Relaxed structures from a DFT study of interstitial H in amorphous InGaZnO4 of low density (4.75 g/cm³)

They can include metastable forms and reference structures, such as a clean host or a free molecule. Learned potentials proposed many of the starting structures, and made any amorphous part.

A periodic cell (Ga24HIn24O96Zn24, charge +1), relaxed in r2SCAN:
169
Lattice="13.7357 0 0 0 13.7357 0 0 0 13.7357" pbc="T T T"
O 12.227 10.101 0.045
Ga 9.749 1.889 0.079
O 13.104 3.243 0.076
O 4.659 4.984 0.061
O 7.938 1.266 0.234
Ga 9.315 5.071 0.219
O 9.189 9.622 0.195
Ga 13.135 11.7 0.159
O 6.62 7.46 0.312
O 9.143 12.483 0.313
Ga 6.28 5.684 0.531
Zn 2.701 9.409 0.457
O 10.217 3.544 0.821
Zn 5.171 8.477 0.792
O 6.419 11.907 0.787
O 12 12.939 0.885
In 1.388 3.339 1.027
Zn 8.31 8.099 1.035
O 1.034 11.587 0.969
In 4.271 1.89 1.124
O 1.883 5.464 1.065
O 1.002 8.861 1.371
O 4.02 13.521 1.442
Ga 12.032 3.859 1.497
O 9.159 6.409 1.466
Zn 2.054 13.249 1.503
O 0.655 0.959 1.553
In 8.332 11.01 1.561
In 0.14 6.366 1.694
O 11.77 5.675 1.751
O 4.167 9.626 1.859
O 9.928 1.069 1.983
Zn 7.908 0.877 2.194
Ga 10.775 13.227 2.268
O 2.811 2.751 2.402
O 0.102 4.197 2.45
O 6.369 5.399 2.365
O 7.756 9.29 2.557
Zn 5.481 12.35 2.551
Ga 10.345 6.102 2.85
In 0.907 10.503 2.818
O 5.353 2.644 2.897
O 8.164 2.731 2.85
O 9.81 11.786 2.894
O 11.708 2.838 3.033
Ga 6.768 3.79 3.144
O 6.689 13.672 3.224
Zn 3.766 3.986 3.349
Zn 0.114 0.19 3.352
Ga 9.904 2.727 3.419
O 1.515 12.56 3.45
O 13.705 7.087 3.568
O 12.739 10.188 3.573
Ga 4.085 9.637 3.68
O 12.023 13.189 3.681
O 9.775 4.692 3.949
O 10.542 7.604 3.875
Zn 12.333 8.384 3.883
In 5.935 6.592 4.045
O 4.633 11.389 3.993
Zn 8.723 8.674 4.052
Zn 5.582 1.066 4.242
In 13.369 3.308 4.212
O 2.288 9.903 4.275
O 4.192 5.417 4.361
In 11.134 11.193 4.384
O 7.852 7.001 4.642
O 4.648 8.138 4.58
O 10.024 1.645 4.926
O 6.848 4.526 4.904
In 2.995 12.298 4.94
O 3.833 0.48 4.973
O 13.616 1.4 4.985
Zn 11.641 0.583 5.188
Ga 8.598 5.349 5.251
Ga 0.064 6.588 5.326
O 9.814 9.721 5.371
Zn 3.45 6.754 5.49
O 13.646 4.758 5.611
O 1.66 7.387 5.886
O 12.594 7.862 5.945
O 5.722 1.926 6.038
Zn 1.794 9.559 6.139
In 10.564 7.884 6.216
O 11.169 11.982 6.255
Ga 6.645 3.436 6.441
Ga 3.866 1.459 6.513
O 9.552 6.166 6.621
O 8.496 3.716 6.68
O 2.444 11.331 6.701
Zn 0.376 0.906 6.836
In 9.796 2.119 6.9
O 11.51 0.842 7.162
Zn 10.053 10.668 7.201
O 2.381 0.539 7.368
Zn 13.2 4.093 7.412
O 3.641 6.277 7.419
O 3.478 2.884 7.561
O 11.252 3.607 7.63
H 0.017 8.748 7.579
O 13.613 12.906 7.64
Ga 11.792 12.837 7.821
O 0.915 8.993 7.878
O 6.143 4.218 7.997
In 1.744 6.842 7.955
O 10.145 8.932 8.018
O 0.082 2.373 8.204
O 13.668 5.81 8.151
In 9.75 4.949 8.255
In 1.763 12.42 8.381
In 4.146 4.639 8.545
O 10.421 11.87 8.722
O 9.58 1.698 8.967
In 2.096 2.144 9.008
In 11.782 2.019 9.099
O 2.244 4.318 9.472
O 10.908 6.214 9.495
Ga 6.793 3.852 9.716
Ga 12.746 6.184 9.684
O 8.503 4.491 9.831
In 10.779 8.322 9.806
O 12.849 8.056 9.904
O 11.847 13.721 9.884
O 1.6 0.232 10.01
O 1.915 7.244 9.997
O 1.632 11.045 9.963
In 0.902 9.087 10.156
O 6.833 2.048 10.295
O 5.225 4.493 10.444
Ga 10.33 12.633 10.358
Ga 8.622 1.537 10.508
O 11.626 3.352 10.625
Zn 13.552 0.044 10.73
Ga 1.639 5.55 10.711
O 3.543 1.976 10.776
O 13.578 5.32 11.095
O 8.866 13.518 11.114
Zn 5.313 1.16 11.221
Zn 9.957 4.158 11.173
O 0.379 1.715 11.846
Zn 13.065 3.537 11.838
O 10.721 8.432 11.822
O 10.745 11.487 11.767
Ga 2.226 1.208 11.913
O 8.994 2.605 12.02
In 1.79 11.599 11.989
O 5.784 13.201 11.968
In 4.118 3.729 12.065
O 2.624 5.178 12.148
O 0.832 9.644 12.184
O 13.631 12.708 12.414
O 10.257 5.527 12.477
Zn 11.533 6.833 12.699
O 2.714 13.366 12.691
Ga 10.569 9.953 12.826
O 11.146 1.076 12.93
O 5.383 2.257 13.03
Zn 7.212 2.824 12.977
O 3.423 10.721 12.956
Zn 10.684 12.956 13.04
In 7.565 13.151 12.96
O 2.7 2.451 13.353
In 4.543 12.342 13.427
O 7.579 4.612 13.549
In 13.109 1.001 13.641
O 13.133 7.177 13.578
O 3.598 7.803 13.578
Ga 13.668 8.898 13.585
Ga 3.148 6.099 13.664

A periodic cell (Ga24HIn24O96Zn24, charge +1), relaxed in HSE06:
169
Lattice="13.7357 0 0 0 13.7357 0 0 0 13.7357" pbc="T T T"
O 12.236 10.115 0.015
Ga 9.754 1.879 0.092
O 13.11 3.237 0.087
O 4.65 5.003 0.053
O 7.946 1.251 0.235
Ga 9.309 5.062 0.221
O 9.201 9.623 0.167
Ga 13.157 11.701 0.163
O 6.618 7.448 0.304
O 9.138 12.472 0.291
Ga 6.274 5.678 0.537
Zn 2.696 9.414 0.47
Zn 5.15 8.469 0.726
O 10.222 3.541 0.812
O 6.423 11.905 0.778
O 12.008 12.93 0.879
In 1.394 3.359 1.019
O 1.843 5.48 1.02
Zn 8.308 8.102 1.013
O 1.026 11.589 1.018
In 4.26 1.891 1.118
O 0.988 8.883 1.372
O 4.013 13.531 1.418
Ga 12.028 3.851 1.497
O 9.171 6.412 1.454
In 8.357 11.001 1.537
O 0.647 0.94 1.566
Zn 2.055 13.237 1.556
In 0.118 6.362 1.693
O 11.77 5.66 1.773
O 4.165 9.575 1.863
O 9.936 1.058 1.984
Zn 7.922 0.878 2.206
Ga 10.791 13.224 2.265
O 2.822 2.775 2.376
O 0.108 4.184 2.449
O 6.348 5.395 2.375
O 7.787 9.301 2.537
Zn 5.501 12.344 2.546
O 8.171 2.741 2.843
Ga 10.337 6.106 2.849
In 0.892 10.496 2.843
O 5.358 2.638 2.898
O 9.827 11.778 2.875
O 11.692 2.863 3.047
Ga 6.77 3.788 3.148
O 6.695 13.67 3.231
Zn 0.115 0.181 3.376
Ga 9.895 2.756 3.445
Zn 3.791 3.974 3.358
O 1.521 12.553 3.489
O 13.697 7.081 3.562
O 12.733 10.186 3.604
Ga 4.077 9.621 3.675
O 12.015 13.191 3.688
O 10.527 7.601 3.877
Zn 12.323 8.374 3.894
O 9.755 4.71 3.955
O 4.621 11.375 3.975
In 5.921 6.58 4.056
Zn 8.703 8.672 4.058
In 13.363 3.314 4.205
Zn 5.597 1.058 4.263
O 2.282 9.89 4.279
O 4.198 5.406 4.383
In 11.122 11.193 4.383
O 4.649 8.13 4.583
O 7.823 7.001 4.657
O 10.012 1.674 4.946
O 6.856 4.51 4.909
In 3.018 12.294 4.948
O 3.853 0.465 5
O 13.606 1.419 4.984
Zn 11.625 0.606 5.178
Ga 8.586 5.362 5.263
Ga 0.06 6.58 5.319
O 9.808 9.717 5.372
Zn 3.456 6.747 5.51
O 13.62 4.754 5.602
O 1.653 7.356 5.893
O 12.574 7.835 5.941
O 5.734 1.919 6.061
In 10.555 7.891 6.217
Zn 1.808 9.581 6.151
O 11.147 11.979 6.245
Ga 3.879 1.448 6.533
Ga 6.652 3.433 6.452
O 9.542 6.179 6.629
O 8.496 3.72 6.694
O 2.463 11.352 6.708
Zn 0.368 0.914 6.842
In 9.796 2.132 6.917
O 11.504 0.846 7.16
Zn 10.024 10.677 7.202
O 2.381 0.545 7.369
Zn 13.193 4.097 7.412
O 3.641 6.274 7.445
O 3.492 2.871 7.578
O 11.24 3.612 7.649
H 0.034 8.748 7.577
O 13.607 12.898 7.623
Ga 11.787 12.838 7.796
O 0.929 8.99 7.87
O 6.139 4.217 7.999
In 1.748 6.843 7.954
O 10.146 8.936 8.016
O 0.076 2.378 8.209
O 13.688 5.805 8.158
In 9.754 4.966 8.257
In 1.752 12.432 8.377
In 4.149 4.632 8.55
O 10.425 11.887 8.712
O 9.579 1.69 8.966
In 2.093 2.143 9.003
In 11.777 2.017 9.102
O 2.253 4.308 9.466
O 10.929 6.226 9.477
Ga 6.798 3.858 9.713
Ga 12.764 6.196 9.681
O 8.51 4.494 9.821
In 10.794 8.321 9.786
O 11.851 0 9.889
O 12.859 8.069 9.891
O 1.584 0.245 9.981
O 1.904 7.242 9.989
O 1.638 11.042 9.951
In 0.913 9.086 10.158
O 6.835 2.055 10.287
Ga 10.335 12.647 10.346
O 5.229 4.488 10.442
Ga 8.617 1.533 10.504
O 11.625 3.335 10.631
Zn 13.555 0.037 10.749
Ga 1.645 5.541 10.695
O 3.537 1.983 10.78
O 13.589 5.314 11.081
O 8.866 13.518 11.104
Zn 5.311 1.161 11.21
Zn 9.956 4.146 11.181
Zn 13.064 3.532 11.84
O 10.716 8.454 11.789
O 10.751 11.505 11.752
Ga 2.231 1.213 11.918
O 0.385 1.699 11.87
O 8.989 2.591 12.019
In 1.814 11.59 11.969
O 5.799 13.208 11.971
In 4.125 3.731 12.062
O 2.637 5.172 12.126
O 0.843 9.639 12.18
O 13.67 12.69 12.421
O 10.246 5.525 12.482
O 2.753 13.355 12.619
Zn 11.491 6.866 12.704
Ga 10.576 9.97 12.799
O 11.16 1.076 12.958
O 5.375 2.268 13.038
Zn 7.216 2.811 12.993
O 3.425 10.737 12.975
Zn 10.692 12.957 13.044
In 7.57 13.149 12.956
O 2.694 2.452 13.356
In 4.549 12.356 13.413
O 3.568 7.808 13.54
O 7.573 4.598 13.576
Ga 3.134 6.103 13.639
O 13.09 7.199 13.604
Ga 13.668 8.903 13.582
In 13.12 1.002 13.657

A periodic cell (Ga24HIn24O96Zn24, charge -1), relaxed in r2SCAN:
169
Lattice="13.7357 0 0 0 13.7357 0 0 0 13.7357" pbc="T T T"
O 4.682 5.011 0.035
O 12.241 10.076 0.02
Ga 9.765 1.906 0.08
O 13.112 3.244 0.056
Ga 9.348 5.077 0.124
O 7.942 1.289 0.228
O 9.2 9.653 0.171
Ga 13.117 11.691 0.197
O 6.609 7.485 0.328
O 9.132 12.515 0.352
Ga 6.302 5.696 0.524
Zn 2.697 9.415 0.469
O 10.235 3.571 0.797
Zn 5.163 8.492 0.833
O 6.412 11.914 0.796
In 1.402 3.398 0.973
Zn 8.32 8.13 0.995
O 1.027 11.563 0.989
O 11.985 12.908 0.956
In 4.266 1.906 1.116
O 1.948 5.508 1.138
O 9.184 6.438 1.352
O 0.999 8.853 1.366
Ga 12.043 3.878 1.474
Zn 2.04 13.246 1.512
O 4.012 13.538 1.458
O 0.637 0.939 1.581
In 8.357 11.031 1.569
O 11.798 5.707 1.688
In 0.173 6.41 1.696
O 4.131 9.613 1.902
O 9.938 1.082 1.98
Zn 7.929 0.908 2.196
Ga 10.775 13.251 2.345
O 2.8 2.783 2.373
O 0.103 4.217 2.407
O 6.387 5.417 2.369
O 7.747 9.315 2.524
Zn 5.484 12.373 2.555
Ga 10.359 6.15 2.746
O 8.172 2.769 2.819
O 5.345 2.686 2.897
In 0.886 10.477 2.856
O 11.701 2.893 3.037
O 9.81 11.796 2.958
Ga 6.774 3.808 3.168
O 6.677 13.717 3.208
Zn 3.753 4.008 3.334
Zn 0.082 0.18 3.368
Ga 9.895 2.778 3.468
O 12.69 10.179 3.528
O 1.492 12.562 3.451
O 13.683 7.109 3.564
Ga 4.035 9.671 3.725
O 10.478 7.626 3.806
O 11.99 13.23 3.788
O 9.751 4.762 3.854
Zn 12.284 8.378 3.928
In 5.886 6.648 4.004
Zn 8.735 8.748 4.026
O 4.615 11.423 3.99
Zn 5.569 1.1 4.235
In 13.382 3.354 4.19
O 4.206 5.425 4.361
O 2.259 9.946 4.352
In 11.15 11.206 4.459
O 7.793 7.096 4.584
O 4.614 8.163 4.597
O 3.789 0.561 4.931
O 10.005 1.693 4.926
O 6.929 4.526 4.94
In 2.986 12.366 4.933
O 13.645 1.443 4.979
Ga 8.573 5.477 5.097
Zn 11.677 0.834 5.201
Ga 0.082 6.594 5.333
O 9.795 9.684 5.405
Zn 3.421 6.732 5.512
O 0.035 4.757 5.58
O 1.654 7.389 5.859
O 12.472 7.734 5.884
O 5.684 1.983 6.008
In 10.479 7.8 6.252
Zn 1.819 9.642 6.283
O 11.476 11.605 6.407
Ga 3.867 1.524 6.495
Ga 6.715 3.41 6.485
O 9.443 6.051 6.591
O 2.503 11.457 6.71
Zn 0.475 0.928 6.808
O 8.514 3.325 6.815
H 8.11 13.72 6.817
In 9.2 1.321 6.887
O 11.324 0.697 7.13
Zn 10.119 10.55 7.3
O 2.453 0.568 7.399
Zn 13.319 4.11 7.394
O 3.66 6.303 7.437
O 3.446 2.955 7.527
O 11.455 3.614 7.547
O 13.661 12.997 7.669
Ga 11.841 12.773 7.819
O 6.145 4.227 8.005
In 1.799 7.031 7.984
O 1.355 9.062 8.02
In 9.764 4.623 8.088
O 10.019 8.804 8.061
O 0.142 2.35 8.162
O 0.105 5.79 8.159
In 1.792 12.448 8.412
In 4.147 4.669 8.555
O 10.403 11.86 8.734
In 11.727 2.006 8.9
O 9.583 1.727 9.009
In 2.119 2.163 9.013
O 10.941 6.068 9.362
O 2.334 4.243 9.616
Ga 12.778 6.125 9.597
Ga 6.825 3.868 9.716
O 8.536 4.498 9.783
In 10.772 8.141 9.792
O 12.851 7.988 9.928
O 11.863 13.703 9.854
O 1.567 11.15 10.017
O 1.621 0.283 10.052
O 1.939 7.214 10.094
In 0.919 9.107 10.072
O 6.872 2.076 10.36
Ga 10.351 12.645 10.362
O 5.256 4.514 10.455
Ga 8.679 1.561 10.556
O 11.629 3.204 10.58
Zn 13.541 0.08 10.725
Ga 1.617 5.534 10.736
O 3.597 1.949 10.789
Zn 10.034 4.166 11.054
O 13.547 5.261 11.064
Zn 5.351 1.173 11.241
O 8.889 13.527 11.156
Zn 13.051 3.47 11.78
O 10.713 8.382 11.814
O 10.74 11.492 11.784
Ga 2.238 1.186 11.886
O 0.391 1.701 11.872
O 9.038 2.648 12.049
In 4.1 3.738 12.034
In 1.76 11.602 12.031
O 5.788 13.203 11.982
O 0.845 9.638 12.144
O 2.556 5.139 12.223
O 10.325 5.509 12.398
O 13.6 12.73 12.46
Zn 11.635 6.787 12.631
O 2.7 13.366 12.731
Ga 10.589 9.922 12.786
Zn 7.225 2.846 12.949
O 11.157 1.051 12.966
O 5.391 2.288 13.046
O 3.421 10.731 12.983
In 7.572 13.171 12.97
Zn 10.69 12.935 13.083
O 2.704 2.443 13.342
In 4.537 12.358 13.441
O 7.592 4.646 13.504
O 13.213 7.157 13.534
Ga 13.698 8.893 13.545
O 3.614 7.823 13.578
In 13.121 0.991 13.655
Ga 3.165 6.117 13.665

A periodic cell (Ga24HIn24O96Zn24, charge -1), relaxed in HSE06:
169
Lattice="13.7357 0 0 0 13.7357 0 0 0 13.7357" pbc="T T T"
O 4.672 5.025 0.035
Ga 9.769 1.893 0.095
O 13.12 3.235 0.069
Ga 9.339 5.063 0.131
O 9.213 9.652 0.146
O 7.948 1.271 0.234
Ga 13.139 11.692 0.2
O 6.608 7.471 0.321
O 9.126 12.5 0.334
Ga 6.295 5.69 0.534
Zn 2.692 9.418 0.478
O 10.24 3.564 0.79
Zn 5.145 8.486 0.77
O 6.411 11.912 0.785
O 11.989 12.892 0.95
In 1.405 3.418 0.964
Zn 8.32 8.13 0.972
O 1.023 11.559 1.033
In 4.249 1.907 1.107
O 1.9 5.523 1.076
O 9.194 6.438 1.342
O 0.986 8.868 1.361
O 4.004 13.546 1.432
Ga 12.041 3.868 1.476
In 8.381 11.02 1.548
O 0.626 0.91 1.593
Zn 2.039 13.231 1.564
O 11.797 5.691 1.707
In 0.148 6.409 1.687
O 4.127 9.564 1.906
O 9.944 1.064 1.979
Zn 7.945 0.908 2.213
O 2.81 2.807 2.347
Ga 10.787 13.241 2.339
O 0.111 4.203 2.408
O 6.371 5.413 2.381
O 7.773 9.324 2.503
Zn 5.502 12.369 2.547
Ga 10.354 6.153 2.744
O 8.181 2.777 2.823
O 5.352 2.681 2.898
In 0.879 10.467 2.876
O 9.826 11.781 2.943
O 11.685 2.916 3.05
Ga 6.778 3.805 3.175
O 6.682 13.714 3.215
Zn 3.783 3.994 3.343
Zn 0.081 0.166 3.391
Ga 9.889 2.809 3.5
O 1.5 12.553 3.488
O 13.679 7.101 3.552
O 12.694 10.174 3.558
Ga 4.029 9.656 3.719
O 10.464 7.626 3.799
O 11.981 13.226 3.791
O 9.734 4.782 3.862
Zn 12.275 8.364 3.929
In 5.872 6.642 4.01
Zn 8.72 8.747 4.028
O 4.606 11.411 3.971
In 13.378 3.351 4.181
Zn 5.581 1.094 4.253
O 4.215 5.418 4.376
O 2.258 9.934 4.356
In 11.146 11.202 4.455
O 7.763 7.1 4.593
O 4.617 8.158 4.599
O 9.998 1.716 4.945
O 6.946 4.508 4.948
In 3.01 12.36 4.94
O 3.807 0.546 4.957
O 13.632 1.454 4.978
Ga 8.562 5.5 5.103
Zn 11.661 0.835 5.197
Ga 0.076 6.582 5.32
O 9.792 9.681 5.403
Zn 3.43 6.725 5.532
O 13.732 4.749 5.569
O 1.647 7.345 5.862
O 12.455 7.708 5.872
O 5.694 1.976 6.029
In 10.477 7.813 6.255
Zn 1.837 9.67 6.299
O 11.44 11.628 6.392
Ga 3.88 1.513 6.513
Ga 6.724 3.406 6.498
O 9.44 6.067 6.592
O 2.521 11.482 6.719
H 8.112 0.001 6.815
Zn 0.46 0.934 6.818
In 9.208 1.331 6.906
O 8.513 3.322 6.854
O 11.329 0.708 7.134
Zn 10.089 10.57 7.296
O 2.452 0.578 7.404
Zn 13.303 4.118 7.396
O 3.463 2.947 7.537
O 3.663 6.305 7.46
O 11.44 3.626 7.587
O 13.658 12.982 7.654
Ga 11.836 12.779 7.808
O 6.143 4.228 8.008
In 1.798 7.026 7.977
O 1.374 9.05 8.018
In 9.763 4.651 8.091
O 10.033 8.816 8.056
O 0.137 2.356 8.164
O 0.111 5.793 8.165
In 1.786 12.468 8.412
In 4.153 4.666 8.556
O 10.404 11.876 8.73
In 11.715 2.011 8.912
O 9.586 1.694 9.024
In 2.115 2.171 9
O 10.957 6.093 9.356
O 2.338 4.241 9.591
Ga 12.792 6.141 9.601
Ga 6.83 3.871 9.712
O 8.543 4.494 9.778
In 10.791 8.151 9.772
O 12.862 8.006 9.918
O 11.869 13.71 9.853
O 1.61 0.306 10.031
O 1.583 11.152 10.002
O 1.93 7.212 10.081
In 0.937 9.107 10.064
O 6.873 2.081 10.357
Ga 10.352 12.66 10.353
O 5.26 4.508 10.454
Ga 8.67 1.553 10.562
O 11.624 3.192 10.594
Zn 13.542 0.078 10.742
Ga 1.628 5.526 10.712
O 3.593 1.962 10.791
O 13.564 5.252 11.048
Zn 10.028 4.153 11.071
Zn 5.346 1.172 11.229
O 8.887 13.523 11.156
Zn 13.053 3.468 11.783
O 10.703 8.408 11.78
O 10.748 11.51 11.772
Ga 2.24 1.191 11.878
O 0.393 1.689 11.891
In 4.113 3.736 12.034
In 1.784 11.595 12.008
O 5.802 13.207 11.982
O 9.031 2.631 12.056
O 0.858 9.636 12.134
O 2.584 5.137 12.186
O 10.304 5.51 12.409
O 13.638 12.719 12.47
Zn 11.578 6.826 12.644
O 2.738 13.356 12.657
Ga 10.596 9.941 12.762
O 11.173 1.05 12.992
Zn 7.227 2.831 12.972
O 3.422 10.747 12.998
In 7.574 13.167 12.97
O 5.381 2.292 13.055
Zn 10.695 12.936 13.089
O 2.694 2.445 13.342
In 4.541 12.371 13.424
O 7.584 4.63 13.535
O 3.589 7.826 13.542
Ga 13.699 8.899 13.534
Ga 3.153 6.12 13.634
O 13.161 7.182 13.555
In 13.134 0.989 13.667
O 12.251 10.09 13.724

A periodic cell (Ga24HIn24O96Zn24, charge -1), relaxed in r2SCAN:
169
Lattice="13.7357 0 0 0 13.7357 0 0 0 13.7357" pbc="T T T"
O 4.653 5.02 0.037
Ga 9.756 1.892 0.082
O 13.121 3.243 0.083
O 7.941 1.27 0.242
Ga 9.311 5.085 0.189
O 9.192 9.633 0.177
Ga 13.151 11.693 0.169
O 6.589 7.464 0.326
O 9.148 12.491 0.29
Zn 2.668 9.409 0.398
Ga 6.278 5.676 0.537
O 10.214 3.562 0.799
Zn 5.111 8.445 0.792
O 6.419 11.917 0.768
O 11.991 12.912 0.879
O 1.845 5.518 1.017
Zn 8.285 8.12 1.018
O 1.044 11.556 0.982
In 1.426 3.404 1.074
In 4.265 1.914 1.203
O 0.966 8.838 1.329
O 9.149 6.431 1.422
Ga 12.038 3.883 1.482
In 8.325 11.029 1.541
Zn 2.06 13.239 1.51
O 4.035 13.515 1.465
O 0.634 0.91 1.566
O 11.756 5.7 1.704
In 0.122 6.432 1.652
O 4.069 9.55 1.865
O 9.937 1.075 1.97
Zn 7.923 0.885 2.201
Ga 10.768 13.225 2.252
O 2.787 2.715 2.446
O 0.085 4.229 2.445
O 6.419 5.366 2.352
O 7.731 9.32 2.525
Zn 5.488 12.346 2.559
O 8.151 2.745 2.85
Ga 10.338 6.138 2.807
In 0.927 10.465 2.836
O 9.801 11.786 2.876
O 5.356 2.548 2.991
O 11.685 2.871 3.015
Ga 6.713 3.761 3.181
O 6.784 13.589 3.237
Zn 0.111 0.156 3.36
Ga 9.889 2.78 3.423
O 1.533 12.545 3.45
O 13.663 7.073 3.541
O 12.722 10.191 3.523
Ga 4.043 9.582 3.692
O 12.004 13.178 3.672
O 10.495 7.653 3.811
Zn 3.7 3.553 3.883
O 9.772 4.74 3.931
Zn 12.319 8.384 3.874
O 4.64 11.325 3.949
In 5.887 6.54 4.028
Zn 8.69 8.69 4.021
In 13.367 3.301 4.191
O 4.202 5.321 4.307
O 2.268 9.896 4.347
Zn 5.752 0.963 4.355
In 11.131 11.191 4.364
O 7.809 7.039 4.608
O 4.603 8.078 4.566
O 13.551 1.391 4.947
O 10.006 1.685 4.923
O 6.873 4.564 4.906
In 3.045 12.302 4.928
O 4.051 0.337 5.08
Zn 11.602 0.593 5.163
Ga 8.587 5.411 5.221
H 3.037 2.858 5.321
Ga 0.034 6.559 5.312
O 9.78 9.749 5.35
Zn 3.391 6.585 5.441
O 13.54 4.735 5.603
O 1.643 7.255 5.821
O 12.527 7.822 5.857
O 5.776 2.033 5.98
In 10.539 7.922 6.199
O 11.109 12.029 6.219
Ga 3.751 1.675 6.338
Zn 1.855 9.615 6.264
Ga 6.672 3.499 6.471
O 9.503 6.224 6.617
O 8.527 3.763 6.69
O 2.496 11.441 6.706
Zn 0.319 0.949 6.81
In 9.802 2.16 6.907
O 11.493 0.864 7.148
O 2.24 0.683 7.231
Zn 10.022 10.704 7.174
Zn 13.213 4.114 7.437
O 3.628 6.156 7.389
O 13.575 12.907 7.606
O 11.245 3.635 7.663
Ga 11.77 12.853 7.795
O 3.843 2.621 7.929
In 1.794 6.939 7.933
O 6.208 4.337 8.012
O 1.42 8.986 7.971
O 10.121 8.978 8.001
O 13.725 5.822 8.141
O 0.052 2.391 8.228
In 9.757 5.003 8.247
In 1.755 12.496 8.332
In 4.153 4.584 8.574
O 10.392 11.906 8.7
O 9.582 1.684 8.969
In 2.125 2.097 9.005
In 11.792 2.029 9.103
O 10.96 6.271 9.443
O 2.244 4.223 9.485
Ga 6.808 3.883 9.722
Ga 12.81 6.242 9.653
O 8.531 4.502 9.836
In 10.872 8.383 9.75
O 12.916 8.097 9.944
O 11.855 13.727 9.89
O 1.607 0.238 9.97
O 1.941 7.17 10.038
In 1.037 9.112 10.03
O 1.604 11.155 9.957
O 6.843 2.077 10.316
Ga 10.33 12.661 10.344
Ga 8.626 1.552 10.51
O 5.245 4.497 10.478
Zn 13.577 0.037 10.723
O 11.612 3.293 10.679
Ga 1.635 5.488 10.681
O 3.551 1.955 10.865
O 13.563 5.297 11.067
O 8.857 13.528 11.106
Zn 5.318 1.177 11.22
Zn 9.966 4.144 11.171
O 10.73 11.494 11.738
Zn 13.079 3.541 11.845
O 10.687 8.451 11.768
O 0.393 1.705 11.855
Ga 2.235 1.242 11.995
O 8.995 2.601 12.032
In 1.792 11.612 11.97
O 5.783 13.213 11.959
In 4.133 3.717 12.09
O 2.592 5.111 12.149
O 0.902 9.629 12.125
O 10.245 5.541 12.443
O 13.626 12.713 12.424
Zn 11.523 6.852 12.617
O 2.684 13.374 12.74
Ga 10.566 9.956 12.794
O 11.154 1.072 12.942
O 3.438 10.743 12.943
Zn 7.209 2.828 12.988
Zn 10.703 12.95 13.026
In 7.563 13.169 12.954
O 5.386 2.255 13.093
O 2.7 2.464 13.415
In 4.538 12.373 13.431
O 7.575 4.634 13.501
O 13.113 7.189 13.511
O 3.574 7.814 13.492
Ga 13.684 8.897 13.49
In 13.119 1.008 13.65
Ga 3.126 6.108 13.612
O 12.244 10.1 13.711
